Relaxed structures from a DFT study of Ag on Sn's site in free-standing monolayer 1T-SnS2

They can include metastable forms and reference structures, such as a clean host or a free molecule. Learned potentials proposed many of the starting structures, and made any amorphous part.

A slab (AgS72Sn35, charge +1), relaxed in HSE06:
108
Lattice="21.9573 0 0 -10.9787 19.0156 0 0 0 19" pbc="T T F"
S 11.64 17.109 7.546
S -9.703 18.996 7.905
S 10.967 10.545 8.143
S 12.837 13.672 8.061
S -7.045 16.808 8.075
S 5.402 1.032 8.181
S 9.138 1.044 8.223
S 7.268 4.204 8.204
S 10.979 4.205 8.227
S 5.454 7.38 8.228
S 9.132 7.372 8.188
S 12.821 7.367 8.216
S 14.664 10.523 8.188
S 7.305 10.569 8.187
S -5.418 13.678 8.191
S 9.112 13.834 8.236
S -3.578 16.88 8.228
S 12.827 1.052 8.291
S 14.674 4.201 8.319
S -1.824 7.37 8.34
S 1.795 7.384 8.338
S 16.494 7.356 8.296
S -3.634 10.53 8.257
S 0.003 10.56 8.286
S 3.643 10.574 8.251
S -1.801 13.727 8.262
S 1.84 13.746 8.277
S 5.487 13.767 8.275
S 0.037 16.905 8.27
S 3.686 16.926 8.307
S 16.51 1.057 8.392
S 3.49 4.192 8.399
S 18.362 4.176 8.449
S 7.369 16.915 8.375
S 20.163 1.058 8.542
S 0.035 4.194 8.503
Sn -9.028 15.829 9.381
Sn 10.982 12.677 9.543
Sn 9.147 9.497 9.619
Sn 12.804 9.499 9.625
Sn -7.294 12.647 9.596
Sn -7.274 18.833 9.591
Sn 10.979 0.001 9.717
Sn 5.433 3.153 9.652
Sn 9.124 3.163 9.655
Sn 12.799 3.171 9.726
Sn 7.306 6.326 9.653
Sn 10.968 6.33 9.65
Sn 14.63 6.334 9.727
Sn 3.668 6.385 9.749
Sn -1.834 9.514 9.747
Sn 1.83 9.528 9.739
Sn 5.487 9.513 9.665
Sn 16.469 9.494 9.703
Sn -3.636 12.645 9.693
Sn 7.304 12.645 9.664
Sn 0.009 12.678 9.724
Sn 3.657 12.678 9.716
Sn -5.399 15.777 9.657
Sn -1.792 15.84 9.715
Sn 1.836 15.852 9.739
Sn -3.653 18.991 9.658
Sn 14.634 0.012 9.786
Sn 16.472 3.176 9.85
Sn 18.291 6.341 9.815
Sn -0.033 6.398 9.845
Sn 5.458 15.851 9.765
Sn 18.293 0.021 9.895
Sn 8.978 15.779 9.923
Ag 10.898 18.988 9.858
Sn -1.809 3.175 10.021
Sn 1.745 3.415 10.182
S 11.067 14.875 10.917
S -9.168 17.874 10.927
S 3.576 1.956 11.047
S 12.788 11.652 11.029
S -7.351 14.787 11
S 7.259 2.091 11.087
S 10.933 2.118 11.144
S 5.486 5.258 11.136
S 9.124 5.274 11.1
S 7.326 8.453 11.089
S 10.965 8.463 11.078
S 14.604 8.475 11.133
S -5.512 11.628 11.118
S 5.506 11.61 11.136
S 9.178 11.638 11.055
S -5.491 17.924 11.106
S 14.596 2.117 11.235
S 12.768 5.295 11.15
S 16.43 5.312 11.249
S -3.681 8.489 11.205
S -0.002 8.519 11.234
S 3.696 8.499 11.171
S -1.831 11.633 11.179
S 1.841 11.636 11.182
S -3.644 14.767 11.152
S 0.007 14.79 11.183
S 3.651 14.779 11.196
S 9.199 17.916 11.232
S -1.843 17.965 11.152
S 1.816 17.959 11.198
S -1.85 5.379 11.332
S 7.246 14.702 11.269
S 5.475 17.928 11.261
S 18.248 2.113 11.379
S 1.88 5.513 11.404
S 0.021 2.262 11.454

A slab (AgS72Sn35, charge +1, net moment 2 μB), relaxed in HSE06:
108
Lattice="21.9573 0 0 -10.9787 19.0156 0 0 0 19" pbc="T T F"
S 1.884 1.05 7.832
S 5.653 1.123 7.763
S 16.304 1.123 7.761
S 20.073 1.051 7.83
S 0 4.271 7.778
S 3.693 4.251 7.845
S 18.264 4.252 7.844
S 9.178 1.053 7.938
S 12.779 1.053 7.937
S 7.347 4.248 7.898
S 10.979 4.226 7.921
S 14.61 4.248 7.897
S -1.838 7.439 7.881
S 1.838 7.438 7.881
S 5.496 7.411 7.91
S 9.149 7.385 7.92
S 12.808 7.386 7.92
S 16.462 7.412 7.911
S 10.979 10.509 7.913
S 0 10.606 7.949
S 7.309 10.561 7.943
S 14.649 10.562 7.945
S -3.667 10.603 7.956
S 3.666 10.603 7.955
S 9.138 13.687 7.956
S 12.82 13.688 7.958
S -5.514 13.766 8.003
S -1.84 13.756 7.993
S 1.839 13.756 7.991
S 5.514 13.766 8
S 10.98 16.799 8.001
S -3.684 16.902 7.981
S -0.001 16.906 7.992
S 3.684 16.903 7.979
S 7.444 16.908 8.049
S -7.443 16.909 8.052
Sn 3.83 0.162 9.054
Sn 18.127 0.162 9.051
Ag -0.001 0.043 9.206
Sn -1.821 3.182 9.223
Sn 1.821 3.182 9.224
Sn 5.51 3.223 9.32
Sn 16.447 3.223 9.317
Sn 0 6.349 9.289
Sn -3.653 6.356 9.325
Sn 3.653 6.356 9.326
Sn 7.36 0.012 9.38
Sn 10.979 0.008 9.421
Sn 14.597 0.012 9.378
Sn 9.157 3.18 9.376
Sn 12.8 3.179 9.375
Sn 7.316 6.344 9.369
Sn 10.979 6.332 9.381
Sn 14.641 6.344 9.369
Sn -5.483 9.508 9.389
Sn -1.828 9.524 9.38
Sn 1.828 9.524 9.38
Sn 5.483 9.508 9.387
Sn 9.133 9.469 9.382
Sn 12.824 9.469 9.383
Sn 7.326 12.648 9.425
Sn 10.979 12.555 9.37
Sn 14.632 12.648 9.427
Sn -3.666 12.692 9.439
Sn 0 12.689 9.436
Sn 3.666 12.692 9.437
Sn -1.836 15.851 9.443
Sn 1.836 15.851 9.441
Sn 9.256 15.721 9.455
Sn 12.702 15.722 9.458
Sn -5.52 15.864 9.457
Sn 5.52 15.864 9.454
S 0 2.131 10.629
S 3.654 2.069 10.694
S 18.303 2.069 10.692
S -1.824 5.259 10.728
S 1.824 5.259 10.729
S 7.297 2.128 10.797
S 10.979 2.128 10.846
S 14.661 2.128 10.796
S 5.469 5.277 10.799
S 9.142 5.278 10.827
S 12.816 5.278 10.826
S 16.488 5.277 10.798
S -3.652 8.442 10.818
S 0 8.432 10.799
S 3.652 8.442 10.818
S 7.304 8.426 10.836
S 10.979 8.429 10.831
S 14.653 8.426 10.837
S 9.141 11.547 10.848
S 12.816 11.547 10.85
S -5.589 18.055 10.766
S 5.589 18.055 10.762
S -5.498 11.62 10.873
S -1.833 11.621 10.87
S 1.834 11.621 10.869
S 5.498 11.621 10.871
S 10.978 14.521 10.916
S -7.376 14.818 10.897
S -3.684 14.816 10.897
S 0.001 14.802 10.893
S 3.684 14.816 10.895
S 7.375 14.818 10.894
S -1.846 17.978 10.876
S 1.847 17.978 10.875
S -9.975 17.691 11.239
S 9.972 17.69 11.238

A slab (AgS72Sn35, charge +1), relaxed in HSE06:
108
Lattice="21.9573 0 0 -10.9787 19.0156 0 0 0 19" pbc="T T F"
S 19.981 1.114 7.539
S 16.236 1.132 7.588
S 0.015 4.272 7.613
S 5.596 1.081 7.721
S 3.686 4.226 7.733
S 18.214 4.295 7.665
S -1.848 7.446 7.749
S 1.835 0.995 7.757
S 12.741 1.054 7.82
S 7.325 4.233 7.803
S 10.951 4.23 7.818
S 14.571 4.267 7.764
S 1.839 7.436 7.761
S 5.489 7.41 7.804
S 9.137 7.394 7.824
S 12.788 7.407 7.829
S 16.436 7.436 7.8
S -0.001 10.606 7.845
S 9.142 1.042 7.856
S 10.981 10.541 7.858
S -3.674 10.607 7.869
S 3.67 10.607 7.854
S 7.314 10.581 7.854
S 14.632 10.589 7.89
S 9.173 13.72 7.9
S -1.844 13.752 7.915
S 1.84 13.752 7.89
S 5.532 13.775 7.909
S -3.7 16.888 7.937
S -0.014 16.9 7.898
S 3.675 16.895 7.852
S -5.518 13.767 7.972
S 12.818 13.761 8.006
S 7.492 16.898 7.95
S -7.447 16.87 8.08
S 11.057 16.877 8.072
Sn 18.119 0.198 8.811
Sn 20.104 3.156 8.971
Ag 0.059 0.058 9.134
Sn 3.797 0.118 9.063
Sn 1.806 3.186 9.095
Sn -0.017 6.34 9.146
Sn 14.585 0.018 9.239
Sn 5.493 3.202 9.23
Sn 16.425 3.229 9.15
Sn -3.667 6.348 9.185
Sn 3.642 6.351 9.211
Sn 7.347 0 9.327
Sn 10.966 0.007 9.323
Sn 9.141 3.175 9.281
Sn 12.782 3.182 9.258
Sn 7.302 6.338 9.265
Sn 10.965 6.334 9.283
Sn 14.626 6.347 9.257
Sn -5.487 9.502 9.304
Sn -1.831 9.515 9.272
Sn 1.824 9.52 9.271
Sn 5.479 9.511 9.286
Sn 9.126 9.474 9.295
Sn 12.816 9.474 9.318
Sn 0.003 12.684 9.342
Sn 3.668 12.699 9.339
Sn 7.328 12.663 9.345
Sn 1.838 15.853 9.334
Sn 5.522 15.889 9.34
Sn 10.984 12.566 9.351
Sn 14.642 12.643 9.411
Sn -3.659 12.68 9.374
Sn 9.276 15.721 9.414
Sn -1.828 15.845 9.371
Sn -5.5 15.847 9.455
Sn 12.754 15.736 9.621
S -0.027 2.083 10.449
S 18.3 2.067 10.49
S -1.827 5.202 10.546
S 3.614 2.075 10.615
S 1.798 5.245 10.602
S 5.592 18.092 10.592
S 7.282 2.132 10.718
S 10.97 2.131 10.743
S 14.656 2.137 10.655
S 5.445 5.271 10.691
S 9.123 5.279 10.726
S 12.803 5.277 10.717
S 16.48 5.263 10.66
S -3.645 8.41 10.706
S -0.005 8.409 10.677
S 3.643 8.435 10.708
S 7.287 8.422 10.735
S 10.96 8.424 10.747
S 14.648 8.413 10.75
S 9.116 11.541 10.78
S 12.812 11.534 10.818
S -5.473 11.582 10.817
S -1.819 11.6 10.78
S 1.838 11.614 10.767
S 5.493 11.628 10.776
S 0.02 14.797 10.801
S 3.692 14.828 10.786
S 7.371 14.858 10.818
S -5.565 18.047 10.755
S -1.834 17.976 10.802
S 1.851 17.984 10.759
S 10.915 14.507 10.931
S -7.288 14.742 10.942
S -3.644 14.795 10.852
S 10.338 17.903 11.083
S -9.683 17.487 11.461

A slab (AgS72Sn35, net moment 1 μB), relaxed in HSE06:
108
Lattice="21.9573 0 0 -10.9787 19.0156 0 0 0 19" pbc="T T F"
S 10.978 16.824 7.939
S 10.979 4.215 8.049
S 9.142 7.377 8.041
S 12.816 7.377 8.041
S 7.307 10.545 8.029
S 10.978 10.538 8.013
S 14.65 10.545 8.027
S -5.484 13.731 8.023
S -1.828 13.739 8.048
S 1.828 13.739 8.049
S 5.484 13.731 8.026
S 9.137 13.696 7.98
S 12.82 13.695 7.978
S -7.311 16.92 8.004
S -3.661 16.913 8.041
S 3.661 16.912 8.043
S 7.31 16.92 8.007
S 5.46 1.068 8.057
S 9.14 1.055 8.05
S 12.818 1.055 8.051
S 16.498 1.067 8.06
S -0.001 4.247 8.128
S 3.622 4.207 8.108
S 7.3 4.216 8.065
S 14.657 4.216 8.065
S 18.335 4.207 8.109
S -1.824 7.397 8.091
S 1.823 7.398 8.091
S 5.473 7.381 8.065
S 16.484 7.381 8.064
S -3.653 10.563 8.055
S 0 10.567 8.067
S 3.653 10.563 8.056
S 0 16.907 8.05
S 1.735 1.053 8.159
S 20.222 1.053 8.161
Sn 10.978 12.664 9.441
Sn 9.172 15.833 9.392
Sn 12.784 15.832 9.389
Ag -0.001 0.002 9.499
Sn 3.641 0 9.498
Sn 7.306 0 9.498
Sn 10.979 0 9.499
Sn 14.651 0 9.501
Sn 18.317 0 9.501
Sn 5.472 3.168 9.533
Sn 9.144 3.166 9.501
Sn 12.814 3.166 9.501
Sn 16.485 3.169 9.535
Sn -3.654 6.344 9.539
Sn 3.654 6.344 9.539
Sn 7.315 6.333 9.506
Sn 10.979 6.331 9.492
Sn 14.643 6.333 9.506
Sn -5.489 9.508 9.499
Sn -1.831 9.517 9.522
Sn 1.831 9.517 9.523
Sn 5.489 9.508 9.5
Sn 9.147 9.498 9.476
Sn 12.81 9.499 9.475
Sn -3.664 12.683 9.491
Sn 0 12.685 9.505
Sn 3.664 12.683 9.494
Sn 7.324 12.672 9.463
Sn 14.633 12.672 9.46
Sn -5.506 15.848 9.465
Sn -1.835 15.85 9.497
Sn 1.835 15.85 9.498
Sn 5.506 15.847 9.469
Sn -1.806 3.183 9.612
Sn 1.805 3.183 9.611
Sn 0 6.352 9.56
S -9.244 17.965 10.838
S 9.245 17.965 10.84
S 10.978 2.108 10.948
S 9.151 5.277 10.949
S 12.806 5.277 10.95
S 10.979 8.448 10.93
S 7.325 8.452 10.944
S 14.632 8.453 10.943
S -5.505 11.635 10.934
S 5.505 11.635 10.936
S 9.155 11.617 10.909
S 12.803 11.618 10.908
S -7.356 14.809 10.891
S -3.678 14.799 10.933
S -0.001 14.8 10.949
S 3.677 14.799 10.936
S 7.356 14.808 10.894
S 10.979 14.768 10.874
S -5.519 17.948 10.94
S 5.519 17.948 10.943
S -1.839 17.96 10.947
S 1.838 17.96 10.949
S 3.669 2.095 10.994
S 7.318 2.102 10.956
S 14.639 2.103 10.958
S 18.288 2.096 10.996
S -1.841 5.321 11.023
S 1.841 5.321 11.023
S 5.495 5.285 10.975
S 16.462 5.286 10.976
S -3.671 8.472 10.971
S 0 8.479 10.986
S 3.67 8.471 10.972
S -1.837 11.639 10.956
S 1.836 11.639 10.958
S 0 2.188 11.061

A slab (AgS72Sn35, charge -1, net moment 2 μB), relaxed in r2SCAN+rVV10:
108
Lattice="21.931 0 0 -10.9655 18.9928 0 0 0 19" pbc="T T F"
S 1.851 1.069 8.031
S 5.489 1.059 8.046
S 12.79 1.06 8.048
S 16.442 1.059 8.039
S 20.081 1.069 8.027
S 0.002 4.237 8.009
S 3.662 4.224 8.046
S 18.27 4.224 8.039
S -1.831 7.389 8.024
S 1.833 7.39 8.026
S 5.487 7.385 8.048
S 16.442 7.386 8.045
S -3.658 10.549 8.027
S 3.659 10.549 8.027
S 7.313 10.547 8.045
S 14.618 10.548 8.047
S 0 10.551 8.017
S -5.482 13.712 8.025
S -1.828 13.718 8.016
S 1.828 13.718 8.015
S 5.482 13.711 8.021
S 9.139 13.709 8.041
S 12.794 13.711 8.044
S -7.297 16.876 8.012
S -3.651 16.885 8.025
S -0.001 16.888 8.027
S 3.651 16.885 8.022
S 7.298 16.874 8.006
S 10.966 16.855 8.03
S 9.139 1.06 8.051
S 7.312 4.22 8.063
S 10.964 4.221 8.066
S 14.616 4.222 8.058
S 9.139 7.384 8.063
S 12.79 7.385 8.062
S 10.966 10.55 8.058
Ag 0 0 9.484
Sn 3.614 0.001 9.493
Sn 7.298 0 9.507
Sn 10.965 0 9.508
Sn 14.634 0.001 9.501
Sn 18.317 0.001 9.488
Sn -1.807 3.129 9.489
Sn 1.806 3.13 9.492
Sn 5.466 3.156 9.522
Sn 9.132 3.163 9.528
Sn 12.797 3.163 9.525
Sn 16.463 3.157 9.514
Sn -3.649 6.32 9.5
Sn 0.001 6.311 9.483
Sn 3.648 6.32 9.506
Sn 7.306 6.328 9.525
Sn 10.965 6.331 9.531
Sn 14.625 6.328 9.522
Sn -5.482 9.496 9.504
Sn -1.827 9.49 9.485
Sn 1.827 9.491 9.486
Sn 5.482 9.497 9.505
Sn 9.138 9.502 9.522
Sn 12.793 9.502 9.522
Sn -7.316 12.673 9.503
Sn -3.659 12.665 9.484
Sn 0 12.662 9.476
Sn 3.66 12.665 9.483
Sn 7.317 12.672 9.5
Sn 10.966 12.68 9.517
Sn -5.499 15.838 9.483
Sn -1.833 15.83 9.485
Sn 1.833 15.831 9.483
Sn 5.499 15.836 9.479
Sn -9.16 15.862 9.493
Sn 9.157 15.863 9.489
S 0 2.131 10.942
S 0 8.438 10.947
S -1.825 11.608 10.944
S 1.826 11.609 10.945
S -3.657 14.773 10.946
S 0.001 14.771 10.944
S 3.658 14.775 10.944
S -9.122 17.928 10.944
S 5.486 17.937 10.95
S 9.122 17.928 10.94
S 3.662 2.115 10.981
S 7.312 2.107 10.985
S 10.966 2.105 10.985
S 14.619 2.109 10.98
S 18.267 2.115 10.975
S -1.827 5.273 10.951
S 1.826 5.275 10.956
S 5.482 5.28 10.983
S 9.137 5.276 10.994
S 12.794 5.276 10.992
S 16.448 5.278 10.978
S -3.651 8.442 10.96
S 3.652 8.445 10.963
S 7.307 8.445 10.982
S 10.965 8.443 10.991
S 14.625 8.444 10.981
S -5.477 11.608 10.961
S 5.479 11.61 10.96
S 9.134 11.605 10.979
S 12.796 11.606 10.98
S -7.311 14.773 10.955
S 7.31 14.773 10.951
S 10.964 14.763 10.978
S -5.484 17.936 10.956
S -1.827 17.932 10.964
S 1.83 17.933 10.961

A slab (AgS72Sn35, charge -1), relaxed in r2SCAN+rVV10:
108
Lattice="21.931 0 0 -10.9655 18.9928 0 0 0 19" pbc="T T F"
S 10.966 16.642 7.719
S 9.096 13.618 7.887
S 12.835 13.617 7.886
S -7.284 16.926 7.926
S 7.284 16.927 7.928
S 9.126 1.059 8.043
S 12.806 1.059 8.044
S 9.125 7.348 8.037
S 12.806 7.348 8.037
S -3.644 10.544 8.033
S 3.644 10.544 8.033
S 7.286 10.498 7.994
S 10.965 10.488 7.966
S 14.645 10.498 7.993
S -5.466 13.707 7.964
S -1.821 13.725 8.012
S 1.821 13.725 8.012
S 5.465 13.707 7.965
S -3.651 16.902 8.005
S 0 16.894 8.023
S 3.652 16.902 8.006
S 5.444 1.084 8.064
S 16.487 1.084 8.065
S 7.278 4.207 8.082
S 10.965 4.203 8.054
S 14.652 4.207 8.083
S -1.811 7.39 8.115
S 1.812 7.39 8.115
S 5.455 7.355 8.075
S 16.476 7.355 8.075
S 0 10.554 8.055
S 1.719 1.1 8.196
S 20.211 1.101 8.196
S 3.586 4.193 8.177
S 18.345 4.193 8.177
S 0 4.256 8.211
Sn 9.203 15.826 9.244
Sn 12.73 15.825 9.242
Sn 10.965 12.646 9.365
Sn 7.324 12.655 9.415
Sn 14.607 12.655 9.414
Sn -5.521 15.83 9.417
Sn 5.523 15.83 9.418
Ag 0.001 0.001 9.502
Sn 3.603 0 9.499
Sn 7.281 0 9.498
Sn 10.966 0 9.499
Sn 14.651 0 9.5
Sn 18.329 0 9.501
Sn 9.125 3.159 9.521
Sn 12.805 3.159 9.521
Sn 7.3 6.32 9.532
Sn 10.965 6.318 9.507
Sn 14.631 6.32 9.532
Sn -5.483 9.496 9.498
Sn -1.83 9.51 9.533
Sn 1.83 9.51 9.533
Sn 5.483 9.496 9.499
Sn 9.135 9.482 9.464
Sn 12.796 9.483 9.464
Sn -3.666 12.672 9.465
Sn 0 12.675 9.49
Sn 3.666 12.673 9.466
Sn -1.839 15.834 9.477
Sn 1.84 15.834 9.478
Sn 5.443 3.163 9.581
Sn 16.487 3.163 9.581
Sn -3.641 6.337 9.583
Sn 0 6.347 9.633
Sn 3.641 6.337 9.584
Sn -1.764 3.168 9.757
Sn 1.763 3.167 9.756
S 10.966 14.736 10.788
S -7.379 14.799 10.821
S 7.38 14.799 10.822
S -9.245 17.891 10.804
S 9.246 17.892 10.805
S 10.966 8.438 10.942
S -5.511 11.637 10.922
S 5.511 11.637 10.923
S 9.154 11.602 10.883
S 12.777 11.603 10.882
S -3.687 14.785 10.915
S 0 14.789 10.944
S 3.687 14.785 10.916
S -5.521 17.909 10.933
S 5.521 17.909 10.935
S 7.314 2.091 10.992
S 10.965 2.098 10.975
S 14.617 2.091 10.993
S 5.5 5.285 11.033
S 9.144 5.268 10.986
S 12.787 5.268 10.985
S 16.431 5.286 11.034
S 7.322 8.448 10.965
S 14.609 8.448 10.964
S -3.68 8.494 11.004
S 0 8.505 11.031
S 3.68 8.494 11.004
S -1.84 11.645 10.96
S 1.84 11.645 10.96
S -1.84 17.933 10.954
S 1.84 17.933 10.954
S 3.682 2.066 11.072
S 18.249 2.067 11.073
S -1.869 5.376 11.112
S 1.869 5.375 11.112
S 0 2.351 11.281

A slab (AgS72Sn35, charge -1), relaxed in HSE06:
108
Lattice="21.9573 0 0 -10.9787 19.0156 0 0 0 19" pbc="T T F"
S 10.979 16.63 7.707
S 9.107 13.621 7.894
S 12.851 13.62 7.893
S -7.295 16.948 7.936
S 7.296 16.948 7.939
S 7.295 10.507 8.009
S 10.979 10.494 7.982
S 14.663 10.507 8.009
S -3.649 10.558 8.047
S 3.649 10.559 8.047
S -5.473 13.723 7.975
S -1.823 13.744 8.024
S 1.824 13.744 8.025
S 5.473 13.723 7.976
S -3.657 16.925 8.017
S 0.001 16.917 8.037
S 3.658 16.925 8.02
S 5.447 1.087 8.082
S 9.136 1.061 8.06
S 12.823 1.061 8.062
S 16.511 1.086 8.086
S 7.285 4.212 8.101
S 10.98 4.208 8.072
S 14.673 4.211 8.104
S -1.815 7.402 8.133
S 1.814 7.402 8.132
S 5.461 7.364 8.093
S 9.136 7.354 8.055
S 12.822 7.354 8.056
S 16.497 7.363 8.094
S 0 10.57 8.068
S 1.716 1.11 8.223
S 20.243 1.109 8.226
S 3.586 4.2 8.202
S 18.371 4.2 8.205
S 0 4.267 8.235
Sn 9.216 15.836 9.229
Sn 12.742 15.835 9.227
Sn 7.333 12.668 9.412
Sn 10.979 12.655 9.361
Sn 14.625 12.668 9.411
Sn -5.531 15.849 9.41
Sn 5.531 15.849 9.413
Ag 0.002 0.001 9.502
Sn 3.604 0 9.499
Sn 7.288 0 9.498
Sn 10.979 0 9.499
Sn 14.67 0 9.501
Sn 18.354 0 9.503
Sn 9.136 3.162 9.522
Sn 12.822 3.162 9.524
Sn 7.308 6.326 9.535
Sn 10.979 6.324 9.51
Sn 14.65 6.326 9.537
Sn -5.489 9.508 9.499
Sn -1.833 9.525 9.532
Sn 1.833 9.525 9.532
Sn 5.49 9.508 9.499
Sn 9.146 9.491 9.465
Sn 12.812 9.491 9.466
Sn -3.671 12.689 9.462
Sn 0 12.692 9.488
Sn 3.671 12.69 9.462
Sn -1.843 15.854 9.474
Sn 1.843 15.854 9.476
Sn 5.448 3.167 9.586
Sn 16.51 3.167 9.59
Sn -3.646 6.348 9.59
Sn 3.646 6.349 9.587
Sn 0 6.361 9.638
Sn -1.763 3.181 9.775
Sn 1.764 3.181 9.772
S 10.98 14.749 10.765
S -7.392 14.816 10.796
S 7.393 14.816 10.798
S -9.262 17.907 10.777
S 9.265 17.907 10.778
S 10.979 8.446 10.929
S 9.165 11.614 10.866
S 12.794 11.614 10.866
S -5.517 11.653 10.905
S -1.843 11.662 10.942
S 1.843 11.662 10.942
S 5.518 11.653 10.905
S -3.693 14.805 10.895
S 0 14.808 10.926
S 3.693 14.804 10.897
S -5.531 17.929 10.915
S 5.531 17.929 10.918
S -1.843 17.954 10.936
S 1.843 17.954 10.938
S 7.321 2.091 10.978
S 10.978 2.099 10.96
S 14.636 2.091 10.982
S 5.507 5.293 11.022
S 9.155 5.272 10.972
S 12.802 5.272 10.974
S 16.451 5.293 11.025
S -3.684 8.51 10.991
S 0 8.522 11.016
S 3.685 8.509 10.989
S 7.33 8.457 10.95
S 14.628 8.458 10.951
S 3.685 2.069 11.062
S 18.274 2.069 11.066
S -1.871 5.396 11.107
S 1.873 5.396 11.106
S 0.002 2.385 11.293

A slab (AgS72Sn35, charge -1, net moment 2 μB), relaxed in HSE06:
108
Lattice="21.9573 0 0 -10.9787 19.0156 0 0 0 19" pbc="T T F"
S 20.1 1.073 8.05
S 0 4.245 8.032
S -1.832 7.403 8.05
S 1.831 7.403 8.05
S -5.484 13.728 8.049
S -7.304 16.893 8.033
S -3.651 16.9 8.048
S 7.303 16.892 8.033
S 1.858 1.072 8.053
S 5.496 1.057 8.058
S 9.152 1.058 8.059
S 12.806 1.057 8.059
S 16.461 1.057 8.059
S 3.663 4.231 8.059
S 7.319 4.225 8.067
S 10.978 4.227 8.068
S 14.638 4.225 8.066
S 18.293 4.232 8.059
S 5.491 7.397 8.059
S 9.149 7.394 8.067
S 12.807 7.394 8.066
S 16.466 7.397 8.059
S -3.659 10.565 8.054
S 0 10.566 8.051
S 3.659 10.565 8.055
S 7.318 10.562 8.059
S 10.978 10.565 8.065
S 14.639 10.562 8.058
S -1.828 13.733 8.05
S 1.828 13.733 8.051
S 5.483 13.728 8.051
S 9.146 13.728 8.061
S 12.811 13.728 8.06
S 0 16.902 8.054
S 3.652 16.9 8.05
S 10.979 16.87 8.056
Ag 0 0 9.488
Sn 3.622 0 9.497
Sn 7.309 0 9.503
Sn 10.979 0 9.506
Sn 14.649 0 9.504
Sn 18.336 0.001 9.495
Sn -1.811 3.136 9.495
Sn 1.811 3.137 9.497
Sn 5.474 3.161 9.515
Sn 9.144 3.167 9.515
Sn 12.813 3.167 9.513
Sn 16.484 3.161 9.515
Sn -3.654 6.329 9.505
Sn -0.001 6.321 9.493
Sn 3.653 6.329 9.504
Sn 7.315 6.336 9.513
Sn 10.979 6.339 9.518
Sn 14.642 6.336 9.512
Sn -5.49 9.508 9.506
Sn -1.83 9.503 9.501
Sn 1.829 9.503 9.502
Sn 5.489 9.508 9.507
Sn 9.149 9.513 9.512
Sn 12.808 9.513 9.512
Sn -7.325 12.686 9.504
Sn -3.664 12.68 9.501
Sn 0 12.677 9.498
Sn 3.663 12.68 9.502
Sn 7.324 12.686 9.505
Sn 10.978 12.695 9.515
Sn -1.834 15.848 9.501
Sn 1.834 15.848 9.502
Sn -9.168 15.878 9.499
Sn -5.505 15.855 9.492
Sn 5.504 15.856 9.494
Sn 9.167 15.878 9.5
S 0 2.139 10.933
S -1.832 5.283 10.944
S 1.832 5.284 10.944
S 0 8.449 10.947
S -1.83 11.621 10.948
S 1.829 11.621 10.949
S -7.318 14.787 10.945
S -3.662 14.792 10.946
S 0 14.789 10.948
S 3.661 14.791 10.947
S 7.318 14.787 10.946
S -9.127 17.947 10.935
S 9.127 17.947 10.934
S -5.487 17.96 10.943
S 5.488 17.961 10.944
S 3.672 2.12 10.966
S 7.324 2.113 10.96
S 10.979 2.112 10.96
S 14.633 2.114 10.961
S 18.286 2.12 10.965
S 5.493 5.287 10.96
S 9.149 5.283 10.966
S 12.808 5.283 10.964
S 16.464 5.287 10.961
S -3.661 8.452 10.953
S 3.66 8.452 10.953
S 7.319 8.452 10.96
S 10.978 8.451 10.964
S 14.638 8.451 10.959
S -5.489 11.62 10.952
S 5.489 11.619 10.953
S 9.147 11.615 10.961
S 12.81 11.615 10.96
S 10.979 14.775 10.968
S -1.829 17.96 10.952
S 1.829 17.96 10.953
